Relaxed surfaces of Y2Ir5FeB2 (P4/mbm)

Miller indices refer to the conventional cell with roughly a = 9.5 Å, c = 3.2 Å. A slab's termination, or an adsorbate's site, needn't be the most stable one. Unless it was free, the lattice is the bulk crystal's, which may come from another functional.

A (311) slab (20 B, 10 Fe, 50 Ir and 20 Y atoms, net moment 39.7 μB), relaxed in r2SCAN:
100
Lattice="10.0547 0 0 -2.9176 13.0695 0 0 0 26.0977" pbc="T T F"
Y -0.133 7.741 8.083
Y 4.665 9.893 8.112
Ir 2.993 12.567 8.088
B 1.497 4.082 8.323
Y -0.363 2.041 8.594
Ir 2.402 2.197 8.647
Y 4.316 4.227 8.697
Ir -0.471 4.989 8.701
B 7.097 11.031 8.741
B 6.956 1.254 8.754
Fe 7.077 6.141 8.782
Ir 2.05 6.154 8.813
Ir 7.183 8.902 8.819
Ir 5.584 12.575 8.822
Fe 0.585 12.698 8.91
Ir 7.083 3.431 9.004
Ir 4.63 7.224 9.113
B 2.722 8.261 9.133
Ir 1.935 10.278 9.237
Ir 5.065 1.535 9.849
Ir -1.88 12.72 9.766
Y -0.864 10.121 10.214
B 0.513 6.009 10.293
Ir 1.513 3.933 10.499
Ir -1.448 7.097 10.689
Y 3.649 11.97 10.67
B 9.194 -0.001 10.829
B 5.992 3.253 10.831
Ir 1.111 8.155 10.804
Ir 6.298 10.772 10.784
Ir 7.653 1.566 10.89
Fe 6.147 8.107 10.94
Fe 2.592 1.561 10.996
Ir 6.03 5.431 11.058
Ir 3.701 9.138 11.1
Y 8.784 4.13 11.193
Y 3.226 6.155 11.304
B 1.766 10.22 11.42
Ir 0.79 12.277 11.435
Ir 0.13 1.686 11.935
Ir 4.106 3.494 11.939
B -0.463 8.053 12.412
Ir 0.515 6.013 12.501
Y -1.913 12.043 12.593
Y 5.535 1.003 12.747
Ir 7.689 9.11 12.818
Ir 5.358 12.832 12.881
B 8.24 1.993 13.041
Fe 1.624 3.603 13.049
Ir 6.651 3.603 13.049
Ir 0.165 10.137 13.049
Fe 5.192 10.137 13.049
B 5.062 5.212 13.057
Ir 5.026 7.443 13.217
Ir 2.695 11.165 13.28
Y 7.767 6.202 13.351
Y 2.242 8.232 13.505
Ir 2.732 1.192 13.597
B 0.792 12.222 13.686
Ir 9.195 3.711 14.159
Ir 3.117 5.52 14.163
Ir -0.461 7.997 14.662
B -1.437 10.055 14.678
Y 0.021 1.05 14.794
Y 4.518 3.075 14.905
Ir 7.272 1.775 15.04
Ir 6.683 11.137 14.998
Fe 0.655 5.644 15.102
Ir 5.648 5.639 15.208
Fe 4.237 12.167 15.157
B 7.309 3.953 15.267
B 4.108 7.206 15.269
Ir 4.087 9.503 15.313
Ir -0.781 12.12 15.294
Ir 4.695 0.108 15.408
Y 6.736 8.305 15.428
Ir 1.734 3.272 15.598
B 2.734 1.196 15.805
Y 1.193 10.154 15.884
Ir 8.237 5.67 16.249
Ir 2.209 7.554 16.332
Ir -1.605 9.996 16.86
B -2.393 12.013 16.965
Ir 5.755 13.051 16.985
Ir 6.218 3.774 17.094
Fe -0.255 7.577 17.188
Ir 1.197 1.051 17.285
Fe 6.225 1.064 17.316
B 6.346 5.951 17.344
Ir 4.8 7.699 17.276
Ir 3.201 11.373 17.278
Ir 3.718 2.216 17.397
Y 8.986 2.978 17.4
B 3.287 9.244 17.357
Ir 0.845 5.008 17.451
Y 3.61 5.164 17.503
B 1.75 3.123 17.775
Ir 7.392 7.707 18.009
Y 5.719 10.382 17.986
Y 0.462 12.533 18.014

A (311) slab (20 B, 10 Fe, 50 Ir and 20 Y atoms, net moment 39.8 μB), relaxed in r2SCAN with the first 36 atoms held:
100
Lattice="10.0547 0 0 -2.9176 13.0695 0 0 0 25.6684" pbc="T T F"
B 3.704 6.169 10.935
Ir 2.725 8.185 10.866
Ir -0.85 10.686 11.432
Ir 3.124 12.52 11.499
B 1.488 3.968 11.996
Ir 2.467 1.953 12.065
Y 0.013 7.975 12.098
Y 4.555 10.005 12.236
Ir -0.444 5.039 12.383
Ir 7.266 8.762 12.36
B 7.273 10.998 12.526
B 7.001 1.167 12.578
Ir 2.11 6.082 12.552
Fe 7.137 6.082 12.552
Fe 0.651 12.617 12.552
Ir 5.678 12.617 12.552
Ir 7.008 3.403 12.745
Ir 4.664 7.126 12.722
Y -0.335 2.159 12.868
Y 4.206 4.189 13.007
Ir 1.753 10.212 13.039
B 2.732 8.196 13.108
Ir -1.822 12.714 13.605
Ir 5.069 1.478 13.672
Ir 1.494 3.98 14.238
B 0.515 5.996 14.169
Y -0.959 10.003 14.271
Y 3.582 12.033 14.409
Ir 6.294 10.79 14.533
Ir -1.417 7.066 14.556
Fe 2.596 1.575 14.725
Ir 7.623 1.575 14.725
Ir 1.137 8.11 14.725
Fe 6.165 8.11 14.725
B 6.301 13.026 14.7
B 6.029 3.194 14.751
Y 1.864 3.722 7.621
Y 6.603 5.85 7.687
B 3.493 0.056 7.837
Y -1.277 11.125 8.099
Ir 1.511 11.255 8.149
Y 6.31 0.228 8.174
Ir 1.496 0.961 8.227
Fe 9.048 2.109 8.304
Ir -0.967 4.865 8.321
B -1.031 6.993 8.267
B 6.057 10.296 8.272
Ir 4.011 2.111 8.352
Fe 2.55 8.632 8.397
Ir 7.529 8.68 8.366
Ir 6.132 12.476 8.521
Ir 6.592 3.195 8.633
B 4.668 4.197 8.651
Ir 3.723 6.147 8.775
Ir 0.083 8.647 9.286
Ir 4.126 10.589 9.264
B 2.469 1.96 9.842
Y 1.01 6.018 9.77
Y 5.471 8.006 9.945
Ir 0.551 12.956 10.014
Ir 0.497 3.034 10.224
Ir 8.171 6.737 10.272
B 5.004 12.273 10.338
Ir 3.051 4.072 10.375
B -1.851 9.001 10.352
Ir 6.666 10.604 10.409
Fe 8.094 4.063 10.462
Fe 1.633 10.585 10.481
Ir 7.973 1.38 10.572
Ir 5.642 5.136 10.591
Y 0.684 0.083 10.706
Y 5.189 2.115 10.83
Ir 6.048 5.451 14.868
Ir 3.712 9.137 14.879
Y 8.725 4.236 15.035
Ir 0.762 12.259 15.097
Y 3.234 6.233 15.182
B 1.752 10.194 15.289
Ir 0.153 1.59 15.751
Ir 4.121 3.465 15.777
Ir 0.488 6.025 16.378
B -0.451 7.966 16.488
Ir 7.684 8.962 16.523
Ir 5.263 12.759 16.579
Fe 1.66 3.564 16.776
Ir 6.695 3.638 16.801
Ir 0.212 10.051 16.765
Fe 5.23 10.057 16.828
Y 5.535 1.081 16.936
B 8.28 1.866 16.87
Ir 5.139 7.376 16.879
Ir 2.742 11.181 16.882
Y -2.044 11.963 16.86
Ir 2.783 0.885 17.038
B 5.178 5.193 16.987
B 0.788 12.094 17.295
Y 7.7 6.285 17.495
Y 2.325 8.309 17.535
Ir -0.75 3.523 17.596
Ir 3.191 5.361 17.683

A (211) slab (20 B, 10 Fe, 50 Ir and 20 Y atoms, net moment 39.8 μB), relaxed in r2SCAN with the first 34 atoms held:
100
Lattice="10.0547 0 0 -1.9451 11.2539 0 0 0 27.6236" pbc="T T F"
Y 4.206 2.764 11.529
Ir 3.124 11.229 11.659
Ir 4.664 5.7 11.817
Ir 7.266 7.376 11.777
Y 4.555 8.619 11.896
B 2.732 6.676 12.403
B 7.273 9.537 12.373
Ir 1.494 2.321 12.697
Ir 1.753 8.667 12.724
Fe 0.651 11.121 12.711
Ir 5.678 11.121 12.711
B 6.029 1.451 13.049
B 0.515 4.312 13.019
Y 8.747 2.369 13.525
Ir 6.035 3.612 13.644
Ir 8.638 5.288 13.605
Ir -1.822 11.013 13.762
Y -0.959 8.224 13.892
Ir 1.137 6.279 13.973
Fe 6.165 6.279 13.973
Y 3.234 4.334 14.053
Ir 4.097 1.545 14.183
Ir 3.691 7.27 14.34
Ir 6.294 8.945 14.301
Y 3.582 10.189 14.42
B 1.759 8.246 14.926
B 6.301 11.107 14.896
Fe 1.624 1.437 15.234
Ir 6.651 1.437 15.234
Ir 0.522 3.891 15.221
Ir 0.78 10.237 15.248
B -0.457 5.882 15.542
B 5.056 3.02 15.572
Y 7.775 3.938 16.049
Fe 2.436 8.144 7.93
Ir 7.514 8.265 7.989
Ir 3.313 5.726 8.087
B 6.038 9.75 8.102
Y -1.197 10.566 8.069
Ir 1.548 10.71 8.147
B 2.536 1.327 8.157
Y 5.346 1.435 8.534
Y 0.68 4.99 8.464
Ir 0.489 2.084 8.731
Ir 8.083 0.546 8.76
Ir 0.144 7.951 8.915
Ir 2.995 3.196 8.997
Fe 8.095 3.186 9
Y 5.449 7.027 9.059
Ir 4.124 9.785 9.1
Ir 8.15 5.804 9.39
Ir 5.706 4.152 9.481
B 8.24 7.969 9.887
B 3.788 5.052 9.968
Ir 2.507 0.744 10.299
Ir 2.65 7.162 10.292
Fe 1.629 9.555 10.304
Ir 6.64 9.574 10.264
B 1.49 2.786 10.48
B 4.994 11.222 10.477
Y 9.782 0.754 11.006
Ir 7 2.063 11.141
Ir -0.471 3.724 11.105
Y -0.015 6.601 11.338
Ir -0.856 9.444 11.286
Ir 2.08 4.738 11.432
Fe 7.135 4.726 11.474
Ir 5.093 5.162 16.143
Ir 7.67 6.817 16.108
Ir 9.243 1.304 16.288
Fe 5.231 7.834 16.437
Y 8.135 9.82 16.419
Ir 0.196 7.81 16.52
Ir 3.099 3.093 16.648
Y 2.271 5.922 16.577
Ir 2.769 8.842 16.837
Ir 5.339 10.491 16.805
Y 4.494 0.598 16.897
B 7.337 1.342 17.379
B 0.831 9.76 17.411
Ir -0.502 5.423 17.719
Ir 1.704 0.674 17.787
Fe 0.646 3.017 17.839
Ir 5.559 3.106 17.871
B 4.149 4.652 18.228
B 8.671 7.32 18.194
Ir 4.178 6.773 18.449
Ir 6.767 8.369 18.389
Ir 8.247 2.835 18.588
Ir -0.716 9.309 18.836
Ir 2.198 4.653 18.936
Y 6.751 5.566 18.899
Fe 4.354 9.313 18.943
Ir 6.253 0.684 19.105
Ir 1.901 10.434 19.147
Y 9.132 0.086 19.226
Y 1.43 7.523 19.326
Y 3.428 2.245 19.613
B 6.552 2.589 19.67
B 0.043 11.047 19.658

A (111) slab (16 B, 8 Fe, 40 Ir and 16 Y atoms, net moment 33.5 μB), relaxed in r2SCAN with the first 30 atoms held:
80
Lattice="10.0547 0 0 0.9725 10.0076 0 0 0 26.4586" pbc="T T F"
Y 6.5 1.336 11.313
Ir 1.095 2.372 11.506
Ir 7.981 5.864 11.506
B 2.46 6.795 11.627
Ir 3.698 0.741 11.891
Ir 6.609 8.612 11.891
B 9.218 1.576 12.32
B 7.001 4.019 12.32
Y 5.179 6.027 12.32
Y 1.958 9.575 12.32
Ir 2.467 4.854 12.748
Ir 10.583 6.99 12.748
B 4.677 8.807 13.012
Ir 5.069 3.222 13.133
Ir 9.211 9.738 13.133
Y 9.72 4.258 13.326
Fe 2.596 2.356 13.739
Ir 7.623 2.356 13.739
Ir 3.082 7.36 13.739
Fe 8.11 7.36 13.739
Y 5.527 0.453 14.151
Ir 10.177 1.489 14.344
Ir 7.008 4.982 14.344
B 1.488 5.913 14.465
Ir 5.636 7.73 14.729
Ir 3.698 9.866 14.729
B 8.246 0.693 15.157
B 6.029 3.136 15.157
Y 4.206 5.144 15.157
Y 0.986 8.693 15.157
Y 1.601 6.015 7.555
Y 7.49 2.235 8.319
Fe 4.375 3.936 8.346
Ir 9.611 4.16 8.264
Fe 9.854 8.977 8.346
Ir 4.961 9.065 8.417
Ir 2.049 3.338 8.91
Ir 9.034 6.72 8.91
B 3.457 7.7 8.852
Y 1.836 0.505 9.101
Y 6.194 6.782 9.101
Ir 4.686 1.651 9.206
Ir 7.611 9.508 9.206
B 10.159 2.49 9.464
B 8.002 4.866 9.464
Ir 3.436 5.774 9.848
Ir 1.538 7.865 9.848
B 5.659 9.698 10.24
Ir 9.233 0.637 10.254
Ir 6.068 4.124 10.254
Y 0.656 5.158 10.546
Ir 8.549 3.196 10.928
Ir 4.043 8.232 10.938
Fe 3.568 3.222 10.962
Fe 9.066 8.243 10.962
Ir 1.519 4.002 15.533
Ir 9.643 6.128 15.533
B 3.793 8.004 15.825
Ir 4.059 2.344 15.862
Ir 8.239 8.817 15.862
Y 8.67 3.306 16.359
Fe 1.573 1.529 16.472
Fe 7.187 6.421 16.472
Ir 2.117 6.484 16.598
Ir 6.599 1.426 16.665
Ir 9.217 0.509 17.06
Ir 5.939 4.121 17.06
B 0.636 5.14 17.357
Ir 4.784 6.838 17.374
Ir 2.727 9.104 17.374
Y 5.583 9.629 17.486
B 5.019 2.379 17.862
B 8.367 9.769 17.862
Ir 0.715 3.244 18.135
Ir 8.812 5.402 18.135
B 3.105 7.38 18.339
Ir 3.145 1.741 18.367
Y 3.234 4.46 18.353
Y 10.265 7.791 18.353
Ir 7.551 7.965 18.367

A (101) slab (16 B, 8 Fe, 40 Ir and 16 Y atoms, net moment 32.1 μB), relaxed in r2SCAN:
80
Lattice="9.5561 0 0 0 10.0547 0 0 0 27.0024" pbc="T T F"
Y 1.69 8.151 7.702
Ir 0.589 3.444 8.103
B 8.353 7.9 8.279
Ir 4.784 1.527 8.511
Ir 7.503 2.13 8.457
Y 7.825 4.91 8.481
Ir 1.945 0.964 8.735
B 1.092 5.309 8.746
Y 3.253 3.732 8.81
Fe 4.787 6.837 8.835
Ir 3.877 9.092 9.102
Ir 9.042 9.572 9.135
B 5.961 3.106 9.39
Ir 0.052 6.914 9.69
Ir 6.974 7.529 9.691
Ir 2.632 6.32 9.913
Fe 9.529 1.942 9.965
B 3.515 0.966 10.117
Y 6.411 0.172 10.157
Ir 5.52 4.956 10.37
Ir 0.66 4.408 10.704
Y 1.727 9.033 10.807
B 8.439 8.603 11.017
Ir 7.481 3.052 11.116
Ir 4.771 2.458 11.237
Fe 4.756 7.502 11.199
Ir 2.075 1.875 11.537
B 1.173 6.343 11.684
Y 7.93 5.812 11.776
Ir 8.903 0.441 11.979
Y 3.13 4.558 12.139
Ir 4.113 9.96 12.134
B 5.967 4.052 12.354
Ir 6.877 8.518 12.567
Fe 9.549 2.931 12.822
Ir 0.012 7.93 12.816
Ir 2.694 7.336 12.983
B 3.605 1.827 13.072
Y 6.46 1.28 13.217
Ir 5.465 5.978 13.378
Ir 0.687 5.371 13.624
Y 1.682 0.015 13.786
B 8.383 9.521 13.93
Ir 7.472 4.013 14.02
Ir 4.79 3.419 14.186
Fe 4.771 8.418 14.18
Ir 2.099 2.831 14.435
B 1.189 7.297 14.648
Ir 8.891 1.388 14.869
Y 7.908 6.791 14.863
Ir 4.125 0.853 15.023
Y 3.152 5.537 15.227
B 5.951 5.006 15.318
Ir 6.853 9.474 15.465
Fe 9.534 3.846 15.803
Ir 9.549 8.891 15.765
Ir 2.703 8.297 15.886
B 3.66 2.745 15.985
Y 6.505 2.315 16.195
Ir 5.438 6.941 16.298
Ir 0.742 6.393 16.632
Y 1.633 1.123 16.846
B 8.293 0.328 16.886
Fe 4.751 9.407 17.037
Ir 7.41 5.028 17.089
Ir 2.196 3.82 17.312
Ir 4.83 4.434 17.312
B 1.183 8.242 17.613
Ir 4.264 1.776 17.867
Ir 8.655 2.256 17.9
Fe 0.009 4.512 18.167
Y 8.031 7.617 18.192
Ir 6.723 0.33 18.268
B 5.87 6.04 18.256
Y 3.047 6.438 18.521
Ir 2.725 9.219 18.545
Ir 0.006 9.822 18.491
B 3.575 3.449 18.723
Ir 5.367 7.905 18.899
Y 6.468 3.197 19.301
